Relaxed crystal structures

Li3V2O5 (P-1), relaxed in r2SCAN+U:
{"group": "P-1", "cell": {"a": 5.072, "b": 5.824, "c": 6.337, "alpha": 77.06, "beta": 104.23, "gamma": 106.69}, "sites": [["V", "2i", -0.0006, 0.7421, 0.0023], ["V", "2i", 0.2037, 0.9492, 0.405], ["Li", "2i", 0.5841, 0.8401, 0.191], ["Li", "2i", 0.5926, 0.3595, 0.1996], ["Li", "2i", 0.224, 0.4567, 0.4128], ["O", "2i", 0.0798, 0.8484, 0.7089], ["O", "2i", 0.7222, 0.9532, 0.907], ["O", "2i", 0.9202, 0.6685, 0.2848], ["O", "2i", 0.2745, 0.5475, 0.0863], ["O", "2i", 0.4992, 0.7712, 0.4989]]}

Li3V2O5 (P-1), relaxed in r2SCAN+U:
{"group": "P-1", "cell": {"a": 5.071, "b": 5.821, "c": 6.444, "alpha": 103.46, "beta": 82.74, "gamma": 72.11}, "sites": [["V", "1a", 0, 0, 0], ["V", "1c", 0, 0.5, 0], ["V", "2i", 0.1981, 0.1013, 0.6015], ["Li", "2i", 0.4088, 0.2096, 0.196], ["Li", "2i", 0.5897, 0.3119, 0.8073], ["Li", "2i", 0.7845, 0.4101, 0.4072], ["O", "2i", 0.0802, 0.0487, 0.3149], ["O", "2i", 0.2887, 0.1435, 0.8978], ["O", "2i", 0.5068, 0.2186, 0.497], ["O", "2i", 0.7244, 0.3468, 0.0926], ["O", "2i", 0.9304, 0.4265, 0.6983]]}

Li5V3O8 (C2), relaxed in r2SCAN:
{"group": "C2", "cell": {"a": 5.796, "b": 8.139, "c": 6.426, "beta": 116.33}, "sites": [["Li", "2a", 0, 0, 0], ["Li", "4c", 0.1191, 0.2433, 0.7322], ["Li", "4c", 0.2479, 1.0007, 0.4918], ["V", "2a", 0, 0.4934, 0], ["V", "4c", 0.1213, 0.7542, 0.7427], ["O", "2a", 0, 0.2598, 0], ["O", "2a", 0, 0.7406, 0], ["O", "4c", 0.1181, 0.5224, 0.7642], ["O", "4c", 0.1287, 0.9814, 0.7582], ["O", "4c", 0.2349, 0.7504, 0.5019]]}
